Relaxed point defects in ZrSn2Se4 (Pbam)

Each is one defect in a periodic cell, named by the atoms that it adds and removes. Nearby atoms may have rearranged, and its site needn't be the most stable one. Unless it was free, the lattice is the bulk crystal's, which may come from another functional.

One Se vacancy (Se31Sn16Zr8, charge +2), loosely relaxed in r2SCAN+rVV10:
55
Lattice="-7.9532 0 7.7921 -7.9532 0 -7.7921 0 -12.8747 0" pbc="T T T"
Se -9.689 -0.627 -5.85
Sn -6.809 -8.261 -5.842
Sn -9.208 -4.548 -5.842
Se -8.676 -10.407 -3.983
Se -4.947 -8.957 -3.966
Se -10.94 -3.895 -3.852
Se -7.148 -2.519 -3.936
Zr -8.28 -0.135 -3.597
Se -6.283 -12.285 -2.002
Sn -6.69 -8.287 -1.965
Se -10.156 -7.217 -1.972
Se -5.689 -5.703 -1.965
Sn -9.091 -4.62 -1.99
Sn -13.292 -2.002 -1.962
Sn -5.327 -1.998 -1.959
Sn -10.537 -10.561 -1.949
Sn -2.578 -10.528 -1.941
Se -2.204 -7.217 -1.918
Se -13.63 -5.686 -1.945
Se -9.975 -0.491 -1.77
Zr -0.338 -0.126 -0.314
Se -8.678 -10.252 0.003
Se -4.938 -8.958 0.008
Se -12.926 -8.929 0.045
Zr -11.849 -6.43 -0.049
Zr -3.974 -6.428 0.014
Se -10.864 -3.909 -0.035
Se -3.007 -3.892 -0.028
Se -7.175 -2.557 -0.021
Se -15.097 -2.509 0.025
Zr -7.942 -12.855 0.103
Se -0.717 -10.403 0.097
Sn -2.676 -10.891 1.949
Sn -10.537 -10.688 1.94
Sn -6.736 -8.245 1.937
Se -10.165 -7.181 1.947
Se -2.208 -7.152 1.941
Se -5.695 -5.652 1.944
Se -13.612 -5.615 1.942
Sn -13.148 -2.861 1.944
Sn -5.339 -2.126 1.945
Se -9.812 -0.531 1.937
Se -6.113 -12.292 1.951
Sn -9.115 -4.598 1.962
Zr -7.953 -12.847 3.79
Se -8.685 -10.242 3.886
Se -4.943 -8.952 3.869
Zr -11.852 -6.441 3.937
Zr -3.963 -6.428 3.873
Se -10.873 -3.914 3.949
Se -7.196 -2.551 3.894
Se -9.99 -0.47 5.645
Sn -6.702 -8.258 5.829
Se -6.285 -12.287 5.887
Sn -9.103 -4.615 5.908

One Se vacancy (Se31Sn16Zr8, charge -2), loosely relaxed in r2SCAN+rVV10:
55
Lattice="-7.9532 0 7.7921 -7.9532 0 -7.7921 0 -12.8747 0" pbc="T T T"
Se -6.022 -12.603 -5.897
Sn -6.617 -8.4 -5.86
Sn -9.223 -4.177 -5.905
Se -9.703 -0.689 -5.866
Se -8.737 -10.409 -3.921
Se -4.783 -8.993 -3.907
Zr -11.87 -6.373 -3.915
Zr -7.91 -0.192 -3.924
Se -11.007 -3.839 -3.83
Se -7.129 -2.684 -3.815
Se -6.177 -12.21 -1.981
Sn -10.56 -10.953 -1.965
Se -10.117 -7.096 -1.958
Se -2.155 -6.952 -1.954
Sn -5.271 -1.945 -2.014
Sn -6.606 -8.478 -1.947
Se -13.689 -5.799 -1.943
Se -5.765 -5.845 -1.942
Sn -9.16 -4.474 -1.902
Se -9.702 -0.698 -1.934
Sn -2.719 -11.134 -1.798
Sn -13.223 -1.492 -1.839
Zr -15.798 -0.095 -0.057
Se -12.732 -8.989 0.012
Se -4.773 -8.994 0.009
Zr -11.865 -6.385 -0.022
Zr -3.94 -6.407 0.014
Se -11.096 -3.824 -0.029
Se -3.266 -3.802 0.033
Zr -7.92 -0.058 -0.036
Se -8.856 -10.364 0.063
Se -0.886 -10.406 0.076
Se -6.911 -2.516 0.096
Sn -14.119 -2.392 1.042
Sn -10.786 -11.088 1.901
Se -2.108 -6.921 1.923
Se -13.711 -5.79 1.921
Se -9.712 -0.746 1.929
Se -6.236 -12.164 1.983
Sn -2.691 -10.965 2.034
Sn -6.587 -8.446 1.985
Se -10.084 -6.97 1.966
Se -5.766 -5.81 1.966
Sn -9.311 -4.282 1.957
Sn -5.165 -1.828 2.233
Zr -7.997 -12.873 3.892
Se -9.084 -10.382 3.919
Se -4.725 -8.97 3.892
Zr -11.925 -6.391 3.872
Se -11.174 -3.8 3.906
Se -7.044 -2.498 4.043
Se -6.328 -11.897 5.765
Sn -6.579 -8.457 5.833
Sn -9.348 -4.259 5.889
Se -9.663 -0.837 5.889

One Se vacancy (Se31Sn16Zr8, charge +1, atomic moments summing to 0.6 μB), loosely relaxed in r2SCAN+rVV10:
55
Lattice="-7.9532 0 7.7921 -7.9532 0 -7.7921 0 -12.8747 0" pbc="T T T"
Se -9.527 -0.608 -5.851
Sn -6.822 -8.258 -5.843
Sn -9.206 -4.523 -5.842
Se -8.673 -10.408 -3.958
Se -4.96 -8.947 -3.967
Se -10.938 -3.892 -3.853
Se -7.134 -2.528 -3.897
Zr -8.24 -0.125 -3.505
Se -6.221 -12.263 -1.972
Sn -2.594 -10.577 -1.953
Se -10.157 -7.21 -1.966
Se -13.641 -5.69 -1.953
Se -5.706 -5.716 -1.958
Sn -9.094 -4.61 -1.983
Sn -13.29 -1.982 -1.998
Sn -10.548 -10.604 -1.942
Sn -6.692 -8.31 -1.949
Se -2.207 -7.206 -1.924
Sn -5.32 -1.97 -1.921
Se -10.008 -0.496 -1.752
Zr -11.857 -6.423 -0.052
Se -8.705 -10.25 0.025
Se -4.928 -8.957 0.017
Se -12.937 -8.921 0.046
Zr -3.974 -6.425 0.009
Se -10.883 -3.903 -0.036
Se -3.005 -3.888 -0.028
Se -7.196 -2.57 -0.011
Se -15.087 -2.519 -0.01
Se -0.719 -10.404 0.066
Zr -7.962 -12.86 0.151
Se -6.064 -12.298 1.949
Sn -2.647 -10.957 1.949
Sn -10.567 -10.746 1.942
Sn -6.737 -8.258 1.937
Se -10.177 -7.161 1.946
Se -2.207 -7.13 1.94
Se -5.694 -5.66 1.945
Se -13.617 -5.609 1.942
Sn -13.171 -2.831 1.944
Sn -5.359 -2.107 1.947
Se -9.866 -0.558 1.937
Sn -9.127 -4.575 1.961
Zr -7.972 -12.849 3.742
Se -8.712 -10.239 3.867
Se -4.933 -8.951 3.862
Zr -11.861 -6.434 3.939
Zr -3.963 -6.425 3.878
Se -10.893 -3.907 3.948
Se -7.221 -2.563 3.884
Se -10.017 -0.473 5.633
Sn -6.701 -8.272 5.816
Se -6.22 -12.267 5.856
Sn -9.109 -4.606 5.9
Zr -8.243 -0.115 7.387

One Se vacancy (Se31Sn16Zr8, charge -1, atomic moments summing to 0.5 μB), relaxed in r2SCAN+rVV10:
55
Lattice="-7.9532 0 7.7921 -7.9532 0 -7.7921 0 -12.8747 0" pbc="T T T"
Se -6.016 -12.64 -5.878
Sn -6.616 -8.395 -5.866
Sn -9.285 -4.237 -5.908
Se -9.673 -0.734 -5.891
Se -8.747 -10.431 -3.925
Se -4.778 -8.983 -3.917
Zr -11.848 -6.388 -3.91
Zr -7.928 -0.184 -3.885
Se -11.013 -3.826 -3.848
Se -7.149 -2.699 -3.82
Se -6.189 -12.236 -1.965
Sn -10.571 -10.966 -1.961
Se -2.148 -6.931 -1.964
Se -13.683 -5.82 -1.974
Sn -5.282 -1.976 -2.002
Sn -6.603 -8.478 -1.948
Se -10.074 -7.035 -1.947
Se -5.794 -5.843 -1.947
Sn -9.181 -4.381 -1.889
Se -9.69 -0.704 -1.919
Sn -2.747 -11.145 -1.83
Sn -13.281 -1.503 -1.79
Zr -15.813 -12.873 -0.023
Se -0.883 -10.377 0.043
Se -12.711 -8.983 0.016
Se -4.758 -8.995 -0.003
Zr -11.872 -6.382 -0.026
Zr -3.958 -6.399 -0.005
Se -11.147 -3.799 -0.011
Se -3.295 -3.795 0.028
Zr -7.921 -0.05 0.011
Se -8.867 -10.368 0.06
Se -6.94 -2.53 0.098
Sn -14.065 -2.413 1.143
Sn -10.781 -11.111 1.899
Se -2.091 -6.928 1.899
Se -13.718 -5.79 1.914
Se -6.212 -12.144 1.979
Sn -2.675 -11.011 2.001
Sn -6.549 -8.472 1.994
Se -10.089 -6.944 1.957
Se -5.757 -5.828 1.977
Sn -9.346 -4.256 1.965
Se -9.705 -0.774 1.953
Sn -5.182 -1.835 2.162
Zr -7.98 -12.868 3.882
Se -9.089 -10.389 3.915
Se -4.647 -8.99 3.874
Zr -11.929 -6.382 3.875
Se -11.207 -3.774 3.902
Se -7.006 -2.488 4.046
Se -6.321 -11.884 5.762
Sn -6.521 -8.493 5.8
Sn -9.383 -4.237 5.869
Se -9.62 -0.824 5.913

One Zr vacancy (Se32Sn16Zr7, charge -4), loosely relaxed in r2SCAN+rVV10:
55
Lattice="-7.9532 0 7.7921 -7.9532 0 -7.7921 0 -12.8747 0" pbc="T T T"
Sn -6.74 -8.452 -5.873
Sn -9.337 -3.717 -5.823
Se -6.022 -12.328 -5.723
Se -9.78 -0.848 -5.601
Se -8.832 -10.396 -3.958
Zr -7.838 -0.065 -4.006
Se -4.831 -8.993 -3.916
Zr -11.931 -6.436 -3.891
Zr -3.976 -6.433 -3.892
Se -11.252 -3.829 -3.768
Se -6.996 -2.618 -3.824
Sn -10.64 -11.067 -2.017
Se -2.162 -7.066 -1.955
Se -13.811 -6.109 -1.977
Sn -9.325 -4.436 -1.977
Sn -5.129 -1.781 -1.962
Se -6.181 -12.134 -1.911
Sn -6.588 -8.427 -1.938
Se -10.147 -7.072 -1.941
Se -5.742 -5.805 -1.924
Se -9.682 -0.724 -1.919
Sn -2.548 -10.833 -1.829
Sn -13.381 -1.771 -1.773
Zr -12.037 -6.451 -0.056
Se -3.172 -3.809 -0.091
Se -15.184 -2.733 -0.051
Zr -7.956 -12.871 -0.007
Se -8.938 -10.351 0.014
Se -0.723 -10.136 0.046
Se -4.783 -8.975 0.016
Zr -3.872 -6.421 0.038
Se -11.125 -3.897 -0.021
Se -6.971 -2.516 -0.015
Se -12.734 -9.063 0.089
Sn -2.526 -11.1 1.768
Sn -13.359 -2.044 1.826
Se -6.234 -12.15 1.912
Se -10.179 -7.057 1.918
Se -5.748 -5.803 1.938
Sn -9.318 -4.439 1.933
Se -9.722 -0.733 1.905
Sn -10.782 -11.089 1.959
Sn -6.583 -8.438 1.972
Se -2.112 -6.755 1.973
Se -13.73 -5.808 1.951
Sn -5.264 -1.803 2.012
Se -8.913 -10.252 3.821
Se -4.657 -9.043 3.763
Se -11.074 -3.874 3.911
Zr -8.07 -12.805 4.006
Se -7.075 -2.473 3.951
Se -6.123 -12.021 5.597
Se -9.885 -0.549 5.721
Sn -6.572 -9.157 5.821
Sn -9.166 -4.417 5.87

One Zr vacancy (Se32Sn16Zr7, charge -3, atomic moments summing to 0.7 μB), relaxed in r2SCAN+rVV10:
55
Lattice="-7.9532 0 7.7921 -7.9532 0 -7.7921 0 -12.8747 0" pbc="T T T"
Sn -6.634 -8.592 -5.841
Sn -9.355 -3.863 -5.817
Se -6.126 -12.199 -5.749
Se -9.709 -0.84 -5.691
Zr -7.888 -0.038 -3.988
Se -8.922 -10.399 -3.892
Se -4.707 -9.028 -3.892
Se -11.319 -3.812 -3.82
Se -6.943 -2.567 -3.823
Sn -10.743 -11.185 -2.008
Se -2.131 -6.947 -1.959
Se -13.806 -6.107 -1.968
Sn -5.085 -1.707 -1.971
Se -6.212 -12.08 -1.92
Sn -6.512 -8.56 -1.921
Se -10.133 -6.968 -1.939
Se -5.761 -5.892 -1.926
Sn -9.418 -4.279 -1.949
Se -9.658 -0.813 -1.92
Sn -2.544 -10.979 -1.846
Sn -13.381 -1.743 -1.801
Se -3.23 -3.78 -0.052
Zr -7.954 -12.872 -0.005
Se -9.044 -10.395 -0.006
Se -0.776 -10.228 0.008
Se -12.677 -9.09 0.045
Se -4.636 -9.005 -0.002
Zr -12.017 -6.455 -0.026
Zr -3.891 -6.415 0.034
Se -11.27 -3.866 -0.005
Se -15.132 -2.642 -0.013
Se -6.863 -2.475 0.005
Sn -2.527 -11.127 1.797
Sn -13.362 -1.894 1.839
Se -6.256 -12.06 1.914
Sn -6.486 -8.59 1.946
Se -10.136 -6.984 1.922
Se -5.788 -5.896 1.933
Sn -9.397 -4.313 1.918
Se -9.691 -0.788 1.914
Sn -10.823 -11.162 1.968
Se -2.09 -6.767 1.965
Se -13.788 -5.918 1.956
Sn -5.162 -1.686 2.004
Se -8.964 -10.302 3.816
Se -4.587 -9.059 3.819
Zr -11.931 -6.435 3.888
Zr -3.978 -6.434 3.888
Se -11.201 -3.841 3.89
Se -6.985 -2.469 3.886
Zr -8.021 -12.831 3.987
Se -6.198 -12.03 5.688
Se -9.783 -0.675 5.747
Sn -6.553 -9.008 5.812
Sn -9.272 -4.277 5.836

One Sn vacancy (Se32Sn15Zr8, charge -2), loosely relaxed in r2SCAN+rVV10:
55
Lattice="-7.9532 0 7.7921 -7.9532 0 -7.7921 0 -12.8747 0" pbc="T T T"
Se -6.085 -12.439 -5.84
Sn -9.236 -4.512 -5.837
Se -9.701 -0.617 -5.841
Se -4.92 -8.938 -4.048
Zr -7.879 -12.807 -3.95
Se -8.772 -10.272 -3.913
Zr -11.908 -6.472 -3.884
Zr -4.07 -6.504 -3.909
Se -11.033 -3.903 -3.873
Se -7.175 -2.565 -3.834
Sn -6.609 -8.433 -2.08
Sn -10.632 -10.781 -1.951
Se -13.704 -5.8 -1.962
Sn -5.273 -1.917 -2.002
Se -9.724 -0.555 -1.992
Se -6.176 -12.179 -1.93
Sn -2.652 -10.771 -1.915
Se -2.237 -7.167 -1.949
Se -10.165 -7.126 -1.946
Se -5.767 -5.795 -1.93
Sn -9.193 -4.538 -1.943
Sn -13.219 -1.919 -1.916
Se -15.119 -2.564 -0.082
Zr -7.998 -12.853 -0.01
Se -8.858 -10.298 0.049
Se -0.808 -10.26 0.045
Se -4.871 -9.002 0.014
Zr -12.01 -6.491 0.024
Zr -3.966 -6.477 -0.005
Se -11.015 -3.884 -0.038
Se -3.065 -3.913 -0.022
Se -7.068 -2.528 -0.022
Zr -15.834 -12.806 0.059
Se -12.805 -8.952 0.096
Se -6.206 -12.198 1.949
Sn -6.681 -8.342 1.94
Se -2.167 -7.097 1.946
Se -5.724 -5.758 1.947
Se -13.654 -5.573 1.937
Sn -13.277 -2.692 1.941
Sn -5.28 -1.916 1.933
Sn -10.734 -10.927 1.971
Sn -2.645 -10.877 1.955
Se -10.167 -7.06 1.952
Sn -9.264 -4.455 1.962
Se -9.753 -0.669 1.954
Zr -7.998 -12.858 3.909
Se -8.837 -10.297 3.869
Se -4.863 -9 3.863
Se -7.061 -2.53 3.899
Se -11.017 -3.882 3.959
Se -6.175 -12.183 5.83
Sn -9.195 -4.591 5.842
Se -9.729 -0.549 5.886
Sn -6.588 -8.443 5.962

One interstitial Se atom (Se33Sn16Zr8, charge -2), relaxed in r2SCAN+rVV10:
57
Lattice="-7.9532 0 7.7921 -7.9532 0 -7.7921 0 -12.8747 0" pbc="T T T"
Se -6.158 -12.102 -5.897
Sn -6.668 -8.49 -5.867
Se -9.671 -0.634 -5.894
Sn -9.258 -4.452 -5.816
Zr -7.793 -12.724 -3.918
Se -8.759 -10.208 -3.928
Se -4.873 -8.974 -3.877
Zr -11.958 -6.423 -3.863
Zr -3.991 -6.413 -3.891
Se -11.137 -3.868 -3.929
Se -6.976 -2.449 -3.946
Se -9.712 -0.764 -2.427
Sn -10.825 -11.03 -1.976
Sn -2.612 -10.92 -1.997
Se -10.135 -7.045 -1.966
Sn -9.252 -4.396 -2.004
Sn -6.69 -8.423 -1.922
Se -2.196 -7.077 -1.947
Se -13.755 -5.907 -1.916
Se -5.795 -5.786 -1.93
Sn -5.403 -1.819 -1.858
Sn -12.97 -1.733 -1.915
Se -6.407 -12.164 -1.757
Se -9.027 -10.379 0.024
Se -0.887 -10.267 0.001
Se -12.673 -9.031 0.03
Se -4.826 -8.98 -0.005
Zr -11.924 -6.444 0.003
Zr -3.999 -6.42 -0.004
Se -11.071 -3.862 -0.024
Se -3.077 -3.867 0.008
Se -7.324 -2.564 -0.031
Se -14.825 -2.449 -0.027
Zr -8.634 -0.168 -0.004
Se -11.427 -0.012 0.007
Se -6.396 -12.208 1.734
Sn -5.411 -1.87 1.834
Sn -6.699 -8.402 1.906
Se -13.707 -5.821 1.936
Se -5.768 -5.777 1.941
Sn -13.016 -1.779 1.909
Sn -10.855 -11.064 1.997
Sn -2.626 -10.924 1.987
Se -2.221 -7.06 1.957
Se -10.13 -6.943 1.974
Sn -9.282 -4.248 2.02
Se -9.688 -0.846 2.409
Se -4.858 -8.991 3.825
Zr -7.791 -12.76 3.891
Se -8.746 -10.232 3.913
Se -11.138 -3.85 3.982
Se -6.942 -2.471 3.956
Sn -6.639 -8.624 5.84
Sn -9.24 -4.469 5.843
Se -6.168 -12.073 5.865
Se -9.671 -0.631 5.873
Zr -7.957 -12.847 7.783

One interstitial Se atom (Se33Sn16Zr8, charge -1, atomic moments summing to 0.7 μB), relaxed in r2SCAN+rVV10:
57
Lattice="-7.9532 0 7.7921 -7.9532 0 -7.7921 0 -12.8747 0" pbc="T T T"
Se -6.15 -12.027 -5.855
Sn -6.605 -8.544 -5.86
Se -9.631 -0.667 -5.913
Sn -9.309 -4.404 -5.842
Se -6.925 -2.421 -3.951
Zr -7.825 -12.727 -3.943
Se -8.84 -10.229 -3.931
Se -4.806 -9.006 -3.865
Zr -3.997 -6.422 -3.894
Se -11.18 -3.861 -3.929
Se -9.675 -0.852 -2.405
Sn -10.833 -11.103 -2.004
Sn -2.651 -10.978 -1.965
Se -10.134 -6.993 -1.955
Sn -9.295 -4.354 -2
Sn -12.943 -1.669 -1.96
Sn -6.653 -8.492 -1.919
Se -2.205 -7.022 -1.938
Se -13.751 -5.937 -1.92
Se -5.809 -5.848 -1.935
Sn -5.365 -1.735 -1.866
Se -6.451 -12.113 -1.765
Zr -15.872 -12.804 -0.015
Se -9.069 -10.416 -0.001
Se -0.918 -10.258 0.006
Se -12.625 -9.041 0.014
Se -4.779 -8.999 -0.001
Zr -11.931 -6.437 0.026
Zr -4.016 -6.417 0.018
Se -11.124 -3.841 -0.014
Se -3.175 -3.844 0.007
Se -7.226 -2.561 -0.019
Se -14.738 -2.396 -0.032
Zr -8.608 -0.199 0.004
Se -11.414 -0.077 -0.001
Se -6.437 -12.149 1.743
Sn -5.364 -1.783 1.85
Sn -6.655 -8.469 1.917
Se -2.194 -7.021 1.948
Se -13.752 -5.866 1.942
Sn -12.979 -1.687 1.91
Sn -10.867 -11.087 1.987
Sn -2.665 -10.978 1.962
Se -10.114 -6.94 1.976
Se -5.812 -5.829 1.955
Sn -9.322 -4.256 2.022
Se -9.692 -0.88 2.408
Se -4.791 -9.017 3.835
Zr -7.817 -12.765 3.91
Se -8.84 -10.255 3.912
Zr -4.002 -6.428 3.915
Se -6.918 -2.448 3.941
Se -11.191 -3.847 3.972
Se -6.164 -12.005 5.832
Sn -6.592 -8.645 5.836
Sn -9.302 -4.41 5.857
Se -9.636 -0.672 5.905

One interstitial Zr atom (Se32Sn16Zr9, charge +4), loosely relaxed in r2SCAN+rVV10:
57
Lattice="-7.9532 0 7.7921 -7.9532 0 -7.7921 0 -12.8747 0" pbc="T T T"
Se -6.022 -12.647 -5.859
Sn -7.499 -7.388 -5.882
Se -9.687 -0.707 -5.85
Zr -6.605 -10.199 -5.849
Sn -9.429 -3.736 -5.835
Se -5.005 -9.025 -4.065
Se -8.626 -10.313 -4.046
Zr -11.957 -6.385 -3.799
Se -7.123 -2.656 -3.817
Zr -7.966 -0.159 -3.78
Se -11.101 -3.83 -3.682
Se -6.139 -12.201 -1.995
Sn -2.577 -10.711 -2.025
Se -5.75 -5.912 -1.975
Sn -13.112 -1.921 -1.959
Sn -5.172 -1.92 -1.969
Sn -10.519 -10.612 -1.862
Sn -6.585 -8.589 -1.86
Se -10.147 -7.22 -1.929
Se -2.172 -7.196 -1.94
Se -13.717 -5.932 -1.901
Sn -9.136 -4.582 -1.927
Se -9.802 -0.449 -1.935
Se -3.177 -3.819 -0.172
Zr -3.993 -6.386 -0.079
Se -15.06 -2.655 -0.106
Se -7.048 -2.571 -0.077
Zr -11.819 -6.49 -0.016
Se -10.957 -3.985 0.049
Zr -7.873 -0.014 0.002
Se -8.691 -10.286 0.074
Se -0.689 -10.328 0.132
Se -12.938 -9.055 0.135
Se -4.705 -8.985 0.079
Se -6.071 -12.278 1.936
Sn -10.547 -10.992 1.946
Sn -6.612 -8.342 1.945
Sn -13.231 -2.651 1.941
Sn -5.274 -2.061 1.924
Se -9.638 -0.7 1.931
Sn -2.765 -10.948 1.951
Se -10.159 -7.246 1.956
Se -2.032 -6.652 1.95
Se -5.632 -5.733 1.954
Se -13.624 -5.53 1.966
Sn -9.115 -4.661 1.966
Se -8.707 -10.305 3.842
Se -4.696 -8.992 3.796
Zr -11.811 -6.49 3.936
Se -10.943 -3.983 3.888
Se -7.035 -2.575 3.934
Zr -7.87 -0.026 3.865
Sn -6.579 -8.611 5.74
Se -9.78 -0.517 5.802
Se -6.137 -12.206 5.856
Sn -9.145 -4.559 5.883
Zr -7.951 -0.154 7.661

One interstitial Zr atom (Se32Sn16Zr9, charge +3, atomic moments summing to 0.5 μB), loosely relaxed in r2SCAN+rVV10:
57
Lattice="-7.9532 0 7.7921 -7.9532 0 -7.7921 0 -12.8747 0" pbc="T T T"
Sn -7.644 -6.817 -7.16
Se -6.065 -12.385 -5.868
Zr -6.736 -9.914 -5.886
Sn -9.347 -4.303 -5.8
Se -9.69 -0.638 -5.842
Se -5.048 -8.96 -4.067
Se -8.642 -10.223 -4.017
Se -7.119 -2.576 -3.868
Zr -11.942 -6.463 -3.816
Zr -7.934 -0.059 -3.829
Se -11.034 -3.908 -3.731
Se -6.11 -12.219 -1.972
Sn -2.664 -10.756 -2.019
Sn -9.052 -4.607 -1.954
Sn -5.22 -1.949 -1.968
Se -9.77 -0.396 -1.969
Sn -6.661 -8.436 -1.921
Se -2.216 -7.267 -1.881
Se -10.11 -7.233 -1.909
Se -5.708 -5.831 -1.908
Sn -13.129 -1.893 -1.928
Sn -10.538 -10.542 -1.837
Se -13.676 -5.987 -1.848
Se -15.035 -2.599 -0.062
Se -4.841 -9.026 0.041
Zr -11.735 -6.471 0.038
Se -10.864 -3.971 0.017
Se -3.084 -3.915 -0.043
Se -7.067 -2.572 -0.042
Zr -7.881 -0.008 -0.005
Se -8.687 -10.284 0.096
Se -0.764 -10.284 0.077
Se -12.821 -9.08 0.14
Zr -4.01 -6.478 0.054
Se -6.093 -12.269 1.948
Sn -13.159 -2.815 1.949
Sn -5.259 -2.032 1.94
Se -9.647 -0.697 1.929
Sn -10.571 -10.983 1.954
Sn -2.722 -10.934 1.963
Sn -6.667 -8.4 1.98
Se -10.096 -7.208 2.025
Se -2.164 -7.069 2.04
Se -5.708 -5.778 2.02
Se -13.565 -5.586 2.004
Sn -9.105 -4.609 2.043
Se -4.721 -9.069 3.82
Se -8.747 -10.322 3.884
Zr -7.9 -0.034 3.875
Zr -11.822 -6.465 3.991
Se -10.903 -3.964 4.006
Se -7.023 -2.575 3.951
Se -6.144 -12.183 5.847
Sn -6.529 -8.739 5.771
Se -9.759 -0.537 5.84
Sn -9.062 -4.681 6.022
Zr -7.942 -0.081 7.723

One interstitial Sn atom (Se32Sn17Zr8, charge +4), loosely relaxed in r2SCAN+rVV10:
57
Lattice="-7.9532 0 7.7921 -7.9532 0 -7.7921 0 -12.8747 0" pbc="T T T"
Sn -7.199 -7.823 -6.04
Se -6.217 -12.582 -5.845
Sn -9.333 -4.375 -5.824
Se -9.83 -0.599 -5.844
Se -5.339 -8.714 -4.016
Se -8.79 -10.291 -3.927
Se -7.214 -2.558 -3.895
Se -11.077 -3.857 -3.807
Zr -8.149 -0.019 -3.794
Se -6.176 -12.211 -2.007
Sn -10.635 -10.812 -1.971
Se -2.216 -7.147 -1.964
Se -5.745 -5.825 -1.986
Sn -9.098 -4.553 -2.047
Sn -5.284 -1.968 -2.044
Sn -2.671 -10.82 -1.944
Se -10.178 -7.13 -1.935
Se -13.717 -5.836 -1.88
Se -9.793 -0.599 -1.855
Sn -13.214 -1.96 -1.848
Sn -6.911 -8.328 -1.744
Se -3.098 -3.87 -0.065
Zr -0.198 -0.024 -0.098
Se -8.723 -10.309 -0.032
Se -0.859 -10.296 0.036
Se -4.89 -8.982 -0.03
Se -12.995 -8.86 -0.021
Zr -3.987 -6.43 -0.002
Zr -11.802 -6.268 0.009
Se -10.807 -3.861 0.005
Se -15.174 -2.56 -0.024
Se -7.026 -2.616 -0.021
Zr -7.765 -0.111 -0.038
Se -6.068 -12.282 1.945
Sn -6.662 -8.314 1.933
Se -5.727 -5.72 1.94
Se -13.598 -5.504 1.938
Sn -13.271 -2.677 1.933
Sn -5.149 -2.03 1.932
Sn -10.064 -11.095 1.976
Sn -2.77 -10.84 1.96
Sn -12.791 -10.474 1.974
Se -10.196 -7.214 1.961
Se -2.234 -7.06 1.977
Sn -9.068 -4.679 1.981
Se -9.645 -0.732 1.959
Se -4.9 -8.979 3.892
Zr -4.014 -6.409 3.916
Zr -11.804 -6.276 3.907
Se -10.862 -3.847 3.919
Se -6.995 -2.611 3.91
Zr -7.751 -0.11 3.941
Se -8.682 -10.305 3.951
Sn -6.845 -8.373 5.692
Se -9.791 -0.601 5.742
Se -6.17 -12.214 5.911
Sn -9.111 -4.551 5.93

One interstitial Sn atom (Se32Sn17Zr8, charge +2), relaxed in r2SCAN+rVV10:
57
Lattice="-7.9532 0 7.7921 -7.9532 0 -7.7921 0 -12.8747 0" pbc="T T T"
Se -6.197 -12.5 -5.869
Sn -6.865 -8.181 -5.793
Sn -9.187 -4.587 -5.838
Se -9.853 -0.594 -5.797
Se -8.582 -10.276 -4.031
Se -4.969 -8.951 -3.981
Zr -3.968 -6.435 -3.878
Se -7.227 -2.609 -3.86
Se -10.914 -3.909 -3.844
Zr -8.054 -0.056 -3.809
Se -6.139 -12.292 -1.993
Sn -2.649 -10.792 -1.963
Sn -10.304 -10.413 -2.01
Sn -6.663 -8.291 -1.959
Se -2.249 -7.192 -1.952
Se -5.696 -5.7 -1.951
Sn -9.078 -4.65 -1.96
Sn -5.312 -2.058 -1.969
Se -10.196 -7.234 -1.929
Se -13.613 -5.622 -1.934
Sn -13.352 -2.43 -1.918
Se -9.823 -0.396 -1.915
Zr -7.869 -12.861 -0.013
Sn -12.428 -11.62 -0.004
Se -0.809 -10.355 0.013
Se -8.522 -10.197 0.013
Se -4.891 -8.971 -0.008
Se -13.095 -8.902 -0.026
Zr -11.858 -6.36 0.012
Zr -3.958 -6.429 0.003
Se -10.846 -3.918 0.01
Se -3.01 -3.906 0.002
Se -15.279 -2.688 -0.008
Se -7.173 -2.567 -0.019
Zr -0.198 -0.104 -0.007
Sn -6.67 -8.265 1.926
Se -10.19 -7.227 1.945
Se -5.689 -5.675 1.948
Se -13.622 -5.632 1.932
Sn -13.36 -2.426 1.918
Sn -5.318 -2.099 1.948
Se -9.8 -0.406 1.904
Se -6.143 -12.322 1.98
Sn -2.668 -10.796 1.969
Sn -10.304 -10.461 2.021
Se -2.243 -7.182 1.958
Sn -9.105 -4.646 1.993
Zr -8.034 -0.061 3.822
Se -4.962 -8.939 3.937
Zr -3.965 -6.419 3.88
Se -10.934 -3.912 3.88
Se -7.22 -2.617 3.854
Se -8.57 -10.28 4.031
Sn -6.858 -8.172 5.744
Se -9.857 -0.598 5.782
Se -6.2 -12.477 5.871
Sn -9.185 -4.598 5.852

One interstitial Sn atom (Se32Sn17Zr8, charge +3, atomic moments summing to 0.7 μB), loosely relaxed in r2SCAN+rVV10:
57
Lattice="-7.9532 0 7.7921 -7.9532 0 -7.7921 0 -12.8747 0" pbc="T T T"
Sn -7.112 -7.864 -5.996
Se -9.901 -0.577 -5.851
Se -6.305 -12.708 -5.835
Sn -9.272 -4.455 -5.836
Se -8.783 -10.33 -3.898
Se -5.33 -8.7 -3.94
Se -7.282 -2.644 -3.889
Se -11.016 -3.849 -3.846
Zr -8.174 -0.078 -3.807
Se -6.146 -12.313 -2.052
Sn -2.602 -10.787 -1.977
Se -2.259 -7.162 -1.974
Se -5.722 -5.672 -1.96
Sn -9.116 -4.531 -2.005
Sn -5.329 -2.089 -2.045
Sn -10.599 -10.852 -1.921
Se -10.185 -7.122 -1.942
Se -13.661 -5.677 -1.922
Sn -13.268 -2.106 -1.852
Sn -6.931 -8.163 -1.759
Se -9.805 -0.637 -1.826
Se -8.592 -10.308 -0.089
Se -4.939 -8.942 -0.055
Se -13.025 -8.803 -0.057
Zr -0.205 -0.079 -0.087
Se -0.803 -10.324 0.029
Zr -3.991 -6.411 -0.008
Zr -11.824 -6.276 -0.014
Se -3.053 -3.867 -0.043
Se -10.831 -3.847 0.035
Se -15.254 -2.649 -0.041
Se -7.064 -2.637 0.007
Zr -7.753 -0.108 -0.038
Se -6.037 -12.323 1.946
Sn -6.658 -8.272 1.941
Se -5.715 -5.683 1.942
Se -13.612 -5.516 1.924
Sn -13.342 -2.646 1.924
Sn -5.156 -2.083 1.935
Sn -9.984 -10.916 1.981
Sn -2.731 -10.79 1.951
Sn -12.834 -10.521 1.977
Se -10.232 -7.217 1.967
Se -2.26 -7.111 1.956
Sn -9.088 -4.679 1.986
Se -9.621 -0.615 1.958
Se -4.921 -8.935 3.919
Zr -3.99 -6.385 3.899
Zr -11.854 -6.275 3.913
Se -10.882 -3.837 3.897
Se -7.042 -2.633 3.88
Zr -7.742 -0.105 3.943
Se -8.528 -10.295 4.002
Sn -6.84 -8.206 5.707
Se -9.808 -0.587 5.721
Sn -9.135 -4.568 5.896
Se -6.132 -12.327 5.957
